Relaxed structures from a DFT study of one He atom in organosilicate glass (SiCOH) with two methyl groups to three Si (modelled as Si27C18O45H54)

They can include metastable forms, forms that only their symmetry keeps from distorting, and reference structures, such as a clean host or a free molecule. Many lattices were held, and may come from another functional. Learned potentials proposed many of the starting structures, and made any amorphous part.

A cell of the film with one added He (18 C, 54 H, 1 He, 45 O and 27 Si atoms), relaxed in r2SCAN+rVV10:
145
Lattice="12.0142 -0.9735 0.2358 -0.9962 12.2226 0.3549 0.2379 0.334 12.0871" pbc="T T T"
H 6.139 2.684 0.263
O 0.541 6.113 0.341
H 3.555 1.644 0.572
Si 2.031 5.527 0.573
H 7.819 2.458 0.781
O 4.137 8.777 0.948
He 5.139 4.719 1.233
Si 11.216 5.44 1.447
H 9.993 9.723 1.406
H 9.236 11.308 1.615
O 7.962 6.021 1.823
H -0.438 8.746 1.972
C 9.762 10.506 2.137
O 10.774 4.085 2.232
O 2.307 5.378 2.154
H 11.4 1.036 2.403
O 5.784 7.355 2.43
C -0.556 7.763 2.437
Si 4.642 8.498 2.445
H 10.703 10.919 2.509
H 9.678 1.359 2.593
Si 7.287 7.012 2.892
H 1.581 9.788 2.944
O 8.135 8.373 3.037
C 10.648 1.421 3.098
H 0.321 7.572 3.066
O 5.216 9.878 3.064
H 10.593 6.833 3.344
H 3.376 2.759 3.368
H 7.38 3.68 3.382
O 3.426 7.981 3.374
H 0.696 11.239 3.445
Si 8.753 9.8 3.504
Si 11.026 3.162 3.554
H 7.643 1.957 3.722
Si 2.077 4.84 3.67
C 1.496 10.548 3.725
H 2.436 11.111 3.74
O 0.56 4.289 3.798
H 5.765 0.322 3.903
H 10.616 0.766 3.973
H 4.35 4.108 3.974
O 7.517 10.774 3.953
H 1.077 2.012 4.098
C 3.379 3.605 4.061
C 7.397 2.924 4.173
O 7.262 6.209 4.286
Si 5.985 10.423 4.396
H 0.613 0.357 4.524
H 6.389 2.847 4.594
C 6.083 -0.345 4.71
O 2.23 6.095 4.704
H 2.262 0.916 4.838
C 1.213 1.221 4.833
O 10.081 3.665 4.774
O 9.68 9.549 4.816
Si 3.085 7.447 4.867
H 3.283 3.228 5.082
H 6.692 0.233 5.41
O -0.301 9.062 5.403
Si 1.166 9.762 5.361
Si 8.635 3.367 5.467
O 6.056 9.22 5.501
O 2.246 8.578 5.647
H 4.19 11.54 5.599
O 9.327 7.062 5.7
O 4.437 7.167 5.72
Si 7.938 6.245 5.758
Si 10.157 8.435 5.884
O 8.194 4.737 6.249
Si 0.636 1.707 6.508
Si 5.624 7.995 6.46
H 7.782 11.258 6.54
O 8.737 2.184 6.563
O 1.28 10.846 6.555
O 11.047 0.958 6.696
O 6.882 7.002 6.723
H 4.982 4.871 6.752
O 1.351 3.072 7.051
H 5.728 3.333 7.204
H 1.212 6.195 7.273
Si 9.564 1.028 7.359
O 9.955 9.037 7.364
H 4.002 3.598 7.492
C 4.985 4.079 7.506
O 0.978 0.501 7.551
C 7.732 11.623 7.57
H 2.868 5.768 7.706
O 5.168 8.514 7.92
H 6.682 11.658 7.881
H 4.007 0.261 8.048
C 1.831 5.728 8.047
Si 0.88 11.375 8.048
H 8.252 10.887 8.19
H 11.131 6.352 8.271
Si 1.233 4.021 8.377
O -0.028 10.253 8.804
O 9.674 1.429 8.931
Si 10.495 8.643 8.861
H 1.744 6.335 8.957
H 9.527 6.393 9.004
C 2.437 11.727 8.953
O 11.691 3.136 9.06
C 10.537 6.817 9.066
H 3.062 10.834 9.055
Si 5.441 4.687 9.191
O 5.355 6.303 9.341
Si 5.549 7.897 9.385
O 6.944 4.159 9.5
O 2.076 3.284 9.566
O 7.075 8.286 9.742
Si 10.453 2.496 9.886
O 9.482 9.372 9.903
H 2.227 12.128 9.946
H 10.967 6.509 10.024
O 9.44 3.71 10.241
O 4.475 4.07 10.347
O 4.557 8.589 10.456
H 1.482 9.116 10.622
H 7.106 11.28 10.562
Si 8.116 9.059 10.726
Si 3.069 3.438 10.84
Si 7.949 4.051 10.765
H 4.051 1.193 11.099
H 11.655 0.788 11.179
C 11.032 1.656 11.419
O 7.975 5.538 11.422
C 7.401 10.617 11.383
C 2.024 9.399 11.528
H 2.218 10.474 11.487
H 7.385 1.789 11.567
C 3.355 1.817 11.667
H 2.421 1.262 11.8
Si 3.591 8.472 11.752
O 2.388 4.435 11.932
H 10.18 1.312 12.014
H 11.619 2.346 12.037
C 7.389 2.797 11.999
O 3.338 6.89 12.029
O 8.509 8.06 11.954
H 6.519 10.419 12.001
H 8.137 11.153 11.989
O 10.333 6.175 12.43
Si 8.759 6.531 12.399
H 1.367 9.213 12.384

A cell of the film with one added He (18 C, 54 H, 1 He, 45 O and 27 Si atoms), relaxed in r2SCAN+rVV10:
145
Lattice="12.0142 -0.9735 0.2358 -0.9962 12.2226 0.3549 0.2379 0.334 12.0871" pbc="T T T"
H 6.162 2.797 0.333
O 0.542 6.106 0.318
H 3.594 1.651 0.586
Si 2.028 5.517 0.567
H 7.844 2.528 0.819
O 4.12 8.768 0.949
Si 11.222 5.432 1.434
H 9.982 9.703 1.409
H 9.236 11.294 1.604
O 7.953 6.025 1.808
H -0.419 8.725 1.993
C 9.754 10.492 2.133
O 10.775 4.065 2.198
O 2.287 5.377 2.152
H 11.409 1.016 2.377
O 5.769 7.343 2.428
C -0.542 7.736 2.445
Si 4.628 8.487 2.445
H 10.697 10.901 2.506
H 9.684 1.326 2.572
Si 7.277 7.008 2.884
H 1.575 9.792 2.94
O 8.118 8.371 3.035
C 10.656 1.399 3.072
H 0.333 7.536 3.074
O 5.201 9.867 3.064
H 10.605 6.802 3.349
H 3.357 2.756 3.357
H 7.298 3.679 3.401
O 3.413 7.971 3.376
H 0.712 11.255 3.444
Si 11.013 3.145 3.523
Si 8.736 9.799 3.501
H 7.591 1.957 3.713
Si 2.058 4.838 3.668
C 1.502 10.553 3.722
H 2.449 11.101 3.736
O 0.537 4.292 3.796
H 5.742 0.31 3.915
H 4.333 4.113 3.942
O 7.499 10.775 3.942
H 10.633 0.75 3.952
C 3.366 3.605 4.047
H 1.086 2.019 4.087
C 7.341 2.914 4.183
O 7.26 6.201 4.276
Si 5.972 10.415 4.393
H 0.622 0.369 4.527
H 6.344 2.818 4.624
O 10.036 3.639 4.72
O 2.218 6.087 4.708
H 2.271 0.928 4.836
C 1.222 1.235 4.829
O 9.655 9.556 4.819
Si 3.07 7.441 4.869
H 3.29 3.231 5.071
C 5.07 11.862 5.072
H 6.678 0.216 5.416
Si 8.608 3.357 5.448
O -0.314 9.082 5.389
Si 1.159 9.768 5.356
O 6.053 9.21 5.496
O 2.227 8.573 5.645
H 4.178 11.519 5.609
Si 7.934 6.241 5.749
O 9.318 7.067 5.696
O 4.422 7.165 5.724
Si 10.144 8.442 5.882
He 11.585 5.317 6.119
O 8.197 4.733 6.236
Si 0.64 1.727 6.5
O 8.726 2.18 6.549
Si 5.617 7.987 6.458
H 7.801 11.258 6.534
O 1.277 10.851 6.552
O 11.053 0.987 6.677
H 4.995 4.853 6.749
O 6.872 6.99 6.714
O 1.36 3.085 7.057
H 5.757 3.325 7.208
Si 9.571 1.038 7.345
H 1.289 6.233 7.377
O 9.95 9.037 7.366
O 0.968 0.512 7.538
H 4.026 3.572 7.487
C 5.004 4.063 7.505
C 7.753 11.625 7.563
H 2.931 5.732 7.776
O 5.171 8.508 7.921
H 6.704 11.655 7.877
H 3.998 0.287 8.035
Si 0.876 11.391 8.04
C 1.895 5.713 8.123
H 8.279 10.894 8.184
H 11.168 6.369 8.305
Si 1.251 4.011 8.401
O -0.03 10.271 8.803
O 9.684 1.444 8.916
Si 10.495 8.655 8.864
C 2.431 11.754 8.943
H 9.551 6.394 9.008
O 11.706 3.146 9.073
H 1.837 6.284 9.059
C 10.553 6.833 9.084
H 3.06 10.864 9.05
Si 5.447 4.678 9.191
O 5.37 6.295 9.335
Si 5.558 7.889 9.383
O 6.946 4.144 9.513
O 2.073 3.238 9.584
O 7.082 8.285 9.738
Si 10.46 2.5 9.884
O 9.481 9.389 9.902
H 2.219 12.161 9.934
H 10.971 6.538 10.052
O 9.445 3.71 10.247
O 4.468 4.069 10.34
O 4.566 8.575 10.458
H 7.095 11.289 10.546
H 1.489 9.081 10.592
Si 8.114 9.073 10.722
Si 3.076 3.42 10.848
Si 7.959 4.069 10.774
H 4.083 1.186 11.12
H 11.65 0.779 11.173
C 11.028 1.648 11.414
O 7.993 5.572 11.393
H 2.214 10.452 11.446
C 7.386 10.628 11.369
C 2.023 9.377 11.5
C 3.387 1.81 11.688
H 7.346 1.844 11.651
Si 3.59 8.457 11.746
H 2.458 1.248 11.834
O 2.39 4.418 11.937
H 10.172 1.305 12.004
H 11.614 2.333 12.037
O 3.344 6.874 12.027
O 8.513 8.085 11.959
H 6.499 10.426 11.979
H 8.114 11.167 11.982
C 7.395 2.863 12.052
O 10.338 6.199 12.431
Si 8.764 6.553 12.392
H 1.357 9.201 12.351

A cell of the film with one added He (18 C, 54 H, 1 He, 45 O and 27 Si atoms), relaxed in r2SCAN+rVV10:
145
Lattice="12.0142 -0.9735 0.2358 -0.9962 12.2226 0.3549 0.2379 0.334 12.0871" pbc="T T T"
H 6.134 2.807 0.317
O 0.548 6.108 0.344
H 3.568 1.64 0.572
Si 2.038 5.522 0.575
H 7.812 2.531 0.817
O 4.136 8.773 0.947
Si 11.224 5.444 1.449
H 9.995 9.716 1.402
H 9.238 11.301 1.61
O 7.964 6.021 1.813
H -0.422 8.748 1.979
C 9.763 10.499 2.132
O 10.771 4.091 2.233
O 2.318 5.376 2.155
H 11.404 1.037 2.399
O 5.782 7.344 2.426
C -0.543 7.764 2.442
Si 4.644 8.492 2.443
H 10.705 10.913 2.504
H 9.682 1.362 2.585
Si 7.287 7.007 2.887
H 1.585 9.788 2.944
O 8.132 8.368 3.035
C 10.651 1.423 3.092
H 0.331 7.57 3.073
O 5.224 9.871 3.058
H 10.604 6.835 3.346
H 3.37 2.753 3.37
H 7.373 3.679 3.385
O 3.43 7.981 3.377
H 0.698 11.237 3.445
Si 8.754 9.795 3.5
Si 11.027 3.164 3.551
H 7.646 1.956 3.716
Si 2.081 4.84 3.671
C 1.498 10.547 3.725
H 2.437 11.111 3.742
O 0.561 4.293 3.794
H 5.768 0.318 3.897
O 7.521 10.773 3.949
H 10.617 0.767 3.967
H 4.352 4.102 3.965
H 1.078 2.015 4.1
C 3.38 3.601 4.06
C 7.397 2.919 4.173
O 7.265 6.202 4.281
Si 5.989 10.42 4.39
H 0.612 0.36 4.523
H 6.391 2.835 4.596
C 6.085 -0.349 4.704
O 2.234 6.093 4.707
H 2.261 0.916 4.84
C 1.213 1.223 4.834
O 10.081 3.659 4.775
O 9.683 9.543 4.81
Si 3.088 7.446 4.869
H 3.291 3.227 5.083
H 6.694 0.228 5.404
O -0.299 9.057 5.401
Si 1.167 9.76 5.36
Si 8.634 3.363 5.466
O 6.06 9.217 5.496
O 2.248 8.577 5.648
H 4.192 11.535 5.592
O 9.33 7.055 5.694
O 4.439 7.166 5.725
Si 7.94 6.24 5.753
Si 10.159 8.429 5.88
O 8.194 4.733 6.246
Si 0.634 1.707 6.509
Si 5.629 7.995 6.46
H 7.801 11.255 6.531
O 8.732 2.181 6.565
O 1.276 10.845 6.553
O 11.046 0.964 6.694
O 6.886 7 6.719
H 4.976 4.863 6.751
O 1.351 3.068 7.057
H 5.743 3.335 7.204
H 1.216 6.191 7.284
Si 9.563 1.026 7.358
O 9.955 9.032 7.359
O 0.969 0.496 7.549
H 4.014 3.58 7.496
C 4.991 4.072 7.506
C 7.74 11.616 7.562
H 2.87 5.76 7.721
O 5.18 8.519 7.92
H 6.688 11.64 7.865
H 3.994 0.266 8.033
Si 0.875 11.373 8.046
C 1.831 5.722 8.058
H 8.263 10.882 8.182
H 11.125 6.348 8.269
Si 1.232 4.015 8.385
O -0.029 10.247 8.802
O 9.671 1.425 8.931
Si 10.492 8.64 8.858
C 2.433 11.733 8.946
H 1.744 6.327 8.97
H 9.522 6.392 9.003
H 3.063 10.844 9.049
He 6.272 1.167 9.108
O 11.69 3.129 9.069
C 10.532 6.815 9.064
Si 5.442 4.688 9.19
O 5.353 6.305 9.333
Si 5.552 7.898 9.384
O 6.946 4.166 9.505
O 2.075 3.275 9.573
O 7.077 8.282 9.751
Si 10.449 2.488 9.891
O 9.481 9.375 9.896
H 2.227 12.139 9.938
H 10.963 6.506 10.022
O 9.436 3.701 10.252
O 4.475 4.073 10.345
O 4.556 8.588 10.452
H 7.108 11.288 10.549
H 1.482 9.104 10.618
Si 8.118 9.067 10.726
Si 3.073 3.433 10.842
Si 7.95 4.071 10.771
H 4.064 1.191 11.099
H 11.644 0.774 11.187
C 11.024 1.646 11.424
O 7.996 5.572 11.397
C 7.401 10.628 11.373
C 2.024 9.392 11.523
H 2.218 10.467 11.477
H 7.319 1.848 11.646
C 3.368 1.813 11.668
Si 3.592 8.468 11.75
H 2.434 1.255 11.801
O 2.393 4.427 11.938
H 10.17 1.308 12.02
H 11.614 2.334 12.04
C 7.37 2.868 12.043
O 3.345 6.884 12.027
O 8.522 8.082 11.963
H 6.517 10.431 11.989
H 8.134 11.166 11.98
O 10.345 6.193 12.434
Si 8.772 6.55 12.396
H 1.367 9.21 12.38

A cell of the film with one added He (18 C, 54 H, 1 He, 45 O and 27 Si atoms), relaxed in r2SCAN+rVV10:
145
Lattice="12.0142 -0.9735 0.2358 -0.9962 12.2226 0.3549 0.2379 0.334 12.0871" pbc="T T T"
H 6.134 2.797 0.314
O 0.544 6.106 0.342
H 3.614 1.657 0.564
Si 2.035 5.522 0.575
H 7.813 2.515 0.803
O 4.133 8.77 0.946
Si 11.219 5.439 1.445
H 9.972 9.706 1.4
H 9.229 11.297 1.603
O 7.964 6.022 1.814
H -0.432 8.748 1.963
C 9.751 10.494 2.126
O 10.772 4.088 2.236
O 2.314 5.38 2.156
H 11.402 1.033 2.405
O 5.778 7.339 2.423
C -0.553 7.766 2.432
Si 4.641 8.488 2.441
H 10.698 10.902 2.492
H 9.68 1.358 2.591
Si 7.283 7.005 2.887
H 1.577 9.783 2.934
O 8.121 8.37 3.039
C 10.649 1.42 3.097
H 0.321 7.577 3.065
O 5.219 9.867 3.056
H 10.593 6.84 3.334
H 3.365 2.749 3.359
H 7.375 3.667 3.394
O 3.427 7.976 3.376
H 0.697 11.236 3.437
Si 8.745 9.798 3.499
Si 11.027 3.161 3.554
H 7.649 1.946 3.732
Si 2.081 4.837 3.67
C 1.495 10.543 3.715
H 2.436 11.104 3.728
O 0.562 4.29 3.795
H 5.757 0.318 3.892
O 7.512 10.777 3.948
H 10.615 0.766 3.974
H 4.352 4.094 3.955
H 1.073 2.015 4.11
C 3.379 3.596 4.052
C 7.4 2.911 4.186
O 7.259 6.198 4.28
Si 5.982 10.42 4.388
H 0.61 0.357 4.526
H 6.394 2.828 4.61
C 6.072 -0.351 4.699
O 2.237 6.087 4.709
H 2.259 0.914 4.842
C 1.21 1.219 4.84
O 10.083 3.66 4.777
O 9.677 9.547 4.808
Si 3.086 7.443 4.869
H 3.292 3.219 5.074
H 6.678 0.226 5.403
O -0.303 9.063 5.396
Si 1.165 9.76 5.352
Si 8.639 3.363 5.474
O 6.056 9.22 5.495
O 2.242 8.574 5.643
H 4.178 11.532 5.584
O 9.327 7.057 5.684
O 4.437 7.169 5.726
Si 7.937 6.241 5.75
Si 10.154 8.431 5.874
O 8.195 4.737 6.248
Si 0.633 1.697 6.517
Si 5.627 7.998 6.459
O 1.283 10.847 6.543
H 7.771 11.265 6.542
O 8.744 2.188 6.58
O 11.044 0.947 6.706
H 4.977 4.867 6.744
O 6.886 7.004 6.716
O 1.347 3.06 7.065
H 5.731 3.334 7.2
H 1.216 6.183 7.288
Si 9.563 1.024 7.37
O 9.947 9.03 7.354
H 4.003 3.592 7.486
C 4.984 4.077 7.5
O 0.975 0.486 7.556
C 7.723 11.624 7.575
H 2.87 5.753 7.724
O 5.179 8.524 7.919
H 6.673 11.66 7.885
H 4.005 0.247 8.044
Si 0.881 11.361 8.04
C 1.832 5.715 8.063
H 8.241 10.882 8.189
H 11.114 6.334 8.254
Si 1.229 4.008 8.391
Si 10.492 8.629 8.848
O -0.024 10.227 8.781
O 9.675 1.419 8.945
C 2.437 11.712 8.948
H 1.744 6.32 8.973
H 9.513 6.385 8.991
H 3.064 10.82 9.049
O 11.687 3.13 9.073
C 10.525 6.803 9.05
Si 5.436 4.692 9.183
O 5.356 6.308 9.327
Si 5.554 7.901 9.383
O 6.936 4.161 9.5
O 2.068 3.267 9.582
O 7.079 8.285 9.749
Si 10.444 2.495 9.897
O 9.489 9.366 9.894
H 2.227 12.112 9.942
H 10.955 6.493 10.008
O 9.426 3.708 10.24
O 4.465 4.083 10.339
O 4.557 8.587 10.453
H 7.112 11.285 10.546
H 1.482 9.105 10.615
Si 8.125 9.065 10.724
Si 3.072 3.434 10.845
Si 7.942 4.071 10.766
H 4.069 1.194 11.091
H 11.651 0.814 11.222
He -0.271 11.707 11.245
C 11.015 1.677 11.444
O 7.982 5.568 11.399
C 7.415 10.63 11.37
C 2.023 9.389 11.521
H 2.219 10.464 11.479
H 7.313 1.843 11.627
C 3.388 1.82 11.673
Si 3.591 8.465 11.748
H 2.459 1.264 11.836
O 2.39 4.425 11.943
H 10.16 1.331 12.035
C 7.367 2.859 12.034
O 3.342 6.881 12.025
O 8.522 8.078 11.961
H 6.54 10.438 11.999
H 8.158 11.171 11.963
H 11.587 2.381 12.058
O 10.338 6.178 12.428
Si 8.767 6.544 12.394
H 1.365 9.206 12.377

A cell of the film with one added He (18 C, 54 H, 1 He, 45 O and 27 Si atoms), relaxed in r2SCAN+rVV10:
145
Lattice="12.0142 -0.9735 0.2358 -0.9962 12.2226 0.3549 0.2379 0.334 12.0871" pbc="T T T"
H 6.128 2.816 0.309
O 0.545 6.127 0.322
H 1.15 8.855 0.349
H 3.581 1.657 0.545
Si 2.032 5.532 0.547
H 7.807 2.519 0.791
O 4.171 8.75 0.918
Si 11.22 5.452 1.428
H 10.029 9.699 1.377
H 9.273 11.284 1.592
O 7.968 6.003 1.793
H -0.44 8.75 1.985
O 2.319 5.396 2.127
C 9.797 10.478 2.111
O 10.768 4.091 2.2
H 11.411 1.033 2.373
O 5.793 7.322 2.424
C -0.552 7.76 2.436
Si 4.668 8.481 2.42
H 10.738 10.889 2.486
H 9.688 1.361 2.551
Si 7.303 6.989 2.873
O 8.151 8.35 3.011
H 1.591 9.786 2.95
O 5.262 9.861 3.019
C 10.656 1.423 3.062
H 0.327 7.564 3.06
H 10.598 6.816 3.345
H 3.355 2.756 3.358
H 7.352 3.671 3.378
O 3.445 7.995 3.356
H 0.669 11.215 3.445
Si 11.026 3.165 3.519
Si 8.784 9.773 3.475
Si 2.078 4.855 3.64
H 7.644 1.948 3.693
C 1.486 10.548 3.727
H 2.411 11.135 3.738
O 0.558 4.308 3.763
H 5.784 0.29 3.869
H 10.617 0.77 3.939
H 4.345 4.104 3.946
O 7.556 10.755 3.926
C 3.369 3.614 4.037
H 1.054 2.017 4.09
C 7.389 2.905 4.16
O 7.29 6.187 4.267
Si 6.022 10.401 4.358
H 0.584 0.361 4.504
H 6.387 2.808 4.59
O 10.075 3.653 4.742
O 2.234 6.108 4.677
H 2.241 0.903 4.8
C 1.196 1.216 4.814
Si 3.101 7.451 4.845
O 9.712 9.515 4.785
C 5.113 11.845 5.027
H 3.266 3.255 5.064
H 6.706 0.203 5.38
Si 8.635 3.349 5.444
O -0.28 9.049 5.431
Si 1.182 9.76 5.367
O 6.087 9.194 5.46
O 2.274 8.584 5.636
H 4.219 11.491 5.555
Si 7.955 6.224 5.744
O 9.348 7.037 5.692
O 4.454 7.157 5.694
Si 10.171 8.415 5.876
He 4.245 1.4 6.125
O 8.202 4.716 6.236
Si 5.644 7.983 6.432
Si 0.636 1.694 6.497
O 8.742 2.161 6.535
H 7.78 11.235 6.523
O 1.311 10.844 6.561
O 11.046 0.932 6.693
H 4.933 4.914 6.745
O 6.897 6.986 6.703
O 1.344 3.065 7.035
H 5.738 3.396 7.162
Si 9.558 1.005 7.342
H 1.194 6.185 7.257
O 9.938 9.031 7.346
O 0.996 0.495 7.542
H 4.008 3.596 7.477
C 4.974 4.11 7.486
C 7.725 11.602 7.552
H 2.847 5.767 7.71
O 5.186 8.518 7.886
H 6.674 11.635 7.858
C 1.806 5.722 8.038
Si 0.886 11.363 8.051
H 4.008 0.239 8.163
H 8.243 10.866 8.174
H 11.105 6.344 8.252
Si 1.216 4.01 8.364
Si 10.479 8.637 8.844
O -0.04 10.239 8.782
O 9.655 1.41 8.915
H 1.706 6.328 8.947
O 11.673 3.115 9.044
H 9.505 6.39 8.992
C 10.515 6.812 9.049
C 2.414 11.689 9.012
H 3.032 10.791 9.114
Si 5.428 4.705 9.175
O 5.353 6.321 9.329
Si 5.541 7.915 9.362
O 6.927 4.166 9.489
O 2.06 3.275 9.554
O 7.06 8.31 9.741
Si 10.433 2.477 9.869
O 9.475 9.375 9.888
H 10.949 6.504 10.006
H 2.159 12.055 10.009
O 9.418 3.689 10.223
O 4.455 4.09 10.324
O 4.526 8.609 10.411
H 7.154 11.323 10.56
Si 7.938 4.069 10.75
H 1.454 9.139 10.669
Si 8.111 9.077 10.72
Si 3.058 3.441 10.822
H 4.047 1.199 11.071
H 11.633 0.771 11.168
C 11.008 1.64 11.405
O 7.998 5.569 11.372
C 7.41 10.64 11.377
H 7.291 1.851 11.622
C 2.021 9.4 11.568
H 2.213 10.476 11.553
C 3.363 1.825 11.65
Si 3.593 8.469 11.73
H 2.431 1.27 11.803
O 2.373 4.432 11.918
H 10.154 1.296 11.998
H 11.592 2.331 12.023
C 7.357 2.868 12.025
O 3.343 6.882 11.987
O 8.505 8.08 11.95
H 6.506 10.449 11.966
H 8.137 11.149 12.016
O 10.345 6.206 12.41
Si 8.768 6.547 12.375

A cell of the film with one added He (18 C, 54 H, 1 He, 45 O and 27 Si atoms), relaxed in r2SCAN+rVV10:
145
Lattice="12.0142 -0.9735 0.2358 -0.9962 12.2226 0.3549 0.2379 0.334 12.0871" pbc="T T T"
H 6.118 2.772 0.312
H 1.132 8.901 0.332
O 0.538 6.143 0.359
H 3.456 1.653 0.602
Si 2.023 5.546 0.591
H 7.796 2.494 0.811
O 4.141 8.789 0.974
He 5.473 0.172 1.393
H 9.985 9.717 1.425
Si 11.209 5.452 1.465
H 9.24 11.306 1.642
O 7.953 6.021 1.84
H -0.458 8.755 2.008
O 10.775 4.088 2.24
O 2.297 5.386 2.171
C 9.761 10.498 2.16
H 11.402 1.036 2.41
O 5.772 7.344 2.453
C -0.573 7.768 2.466
Si 4.638 8.496 2.471
H 10.706 10.902 2.532
H 9.679 1.358 2.596
Si 7.278 7.008 2.913
H 1.567 9.79 2.965
C 10.648 1.421 3.102
H 0.302 7.576 3.097
O 8.123 8.37 3.058
O 5.217 9.867 3.103
H 3.362 2.761 3.373
H 7.354 3.678 3.396
H 10.573 6.83 3.37
O 3.416 7.981 3.393
Si 8.75 9.793 3.526
H 0.693 11.246 3.47
Si 11.022 3.162 3.561
H 7.632 1.955 3.721
Si 2.07 4.845 3.686
C 1.487 10.548 3.748
O 0.552 4.293 3.814
H 2.431 11.104 3.765
H 5.759 0.31 3.963
H 10.615 0.767 3.979
H 4.345 4.112 3.964
O 7.518 10.772 3.978
H 1.074 2.015 4.114
C 3.375 3.609 4.065
C 7.382 2.916 4.182
O 7.257 6.206 4.308
Si 5.991 10.414 4.43
H 0.612 0.361 4.545
H 6.378 2.829 4.608
O 2.224 6.096 4.724
O 10.068 3.659 4.778
O 9.675 9.537 4.838
H 2.26 0.921 4.859
C 1.21 1.226 4.852
Si 3.078 7.449 4.887
H 3.293 3.233 5.088
C 5.092 11.861 5.115
O -0.308 9.052 5.427
Si 1.155 9.76 5.383
H 6.704 0.214 5.456
Si 8.624 3.357 5.472
O 6.076 9.206 5.528
O 9.317 7.054 5.733
O 4.431 7.171 5.739
O 2.24 8.581 5.668
H 4.203 11.516 5.657
Si 7.929 6.234 5.781
Si 10.15 8.426 5.911
O 8.186 4.723 6.262
Si 0.63 1.716 6.524
Si 5.622 7.987 6.486
O 8.726 2.168 6.563
O 1.263 10.846 6.576
H 7.787 11.235 6.576
O 11.04 0.955 6.713
H 4.931 4.893 6.779
O 6.869 6.98 6.751
O 1.334 3.089 7.06
H 5.724 3.373 7.209
H 1.197 6.215 7.272
Si 9.556 1.024 7.372
O 9.952 9.035 7.388
H 3.995 3.588 7.521
C 4.965 4.096 7.526
O 0.983 0.517 7.572
C 7.734 11.613 7.601
H 2.849 5.788 7.721
O 5.165 8.513 7.942
H 6.685 11.641 7.913
H 4.016 0.248 8.05
C 1.808 5.75 8.052
Si 0.875 11.384 8.069
H 8.262 10.889 8.229
H 11.138 6.363 8.303
Si 1.211 4.043 8.383
O -0.037 10.27 8.833
O 9.659 1.442 8.941
Si 10.49 8.651 8.889
H 1.714 6.357 8.96
H 9.537 6.396 9.04
C 2.44 11.726 8.964
O 11.67 3.155 9.067
C 10.544 6.827 9.098
H 3.056 10.826 9.069
Si 5.422 4.697 9.213
O 5.333 6.312 9.375
Si 5.54 7.905 9.411
O 6.928 4.173 9.518
O 2.055 3.31 9.574
O 7.067 8.288 9.769
Si 10.437 2.508 9.896
O 9.472 9.379 9.926
H 2.242 12.136 9.956
H 10.978 6.523 10.056
O 9.421 3.716 10.262
O 4.46 4.068 10.367
O 4.55 8.607 10.478
H 7.128 11.306 10.585
H 1.476 9.134 10.657
Si 7.933 4.073 10.785
Si 8.107 9.069 10.751
Si 3.043 3.453 10.851
H 4.015 1.205 11.141
H 11.649 0.801 11.183
C 11.021 1.665 11.426
O 7.971 5.567 11.426
C 7.388 10.628 11.403
H 2.219 10.493 11.516
H 7.312 1.837 11.615
C 2.023 9.418 11.561
C 3.298 1.829 11.681
H 2.357 1.276 11.774
Si 3.59 8.489 11.779
O 2.37 4.457 11.942
H 10.169 1.314 12.018
H 11.603 2.355 12.047
C 7.356 2.848 12.037
O 8.502 8.079 11.986
H 6.485 10.429 11.989
H 8.11 11.144 12.043
O 3.338 6.906 12.055
O 10.326 6.19 12.45
Si 8.752 6.547 12.419
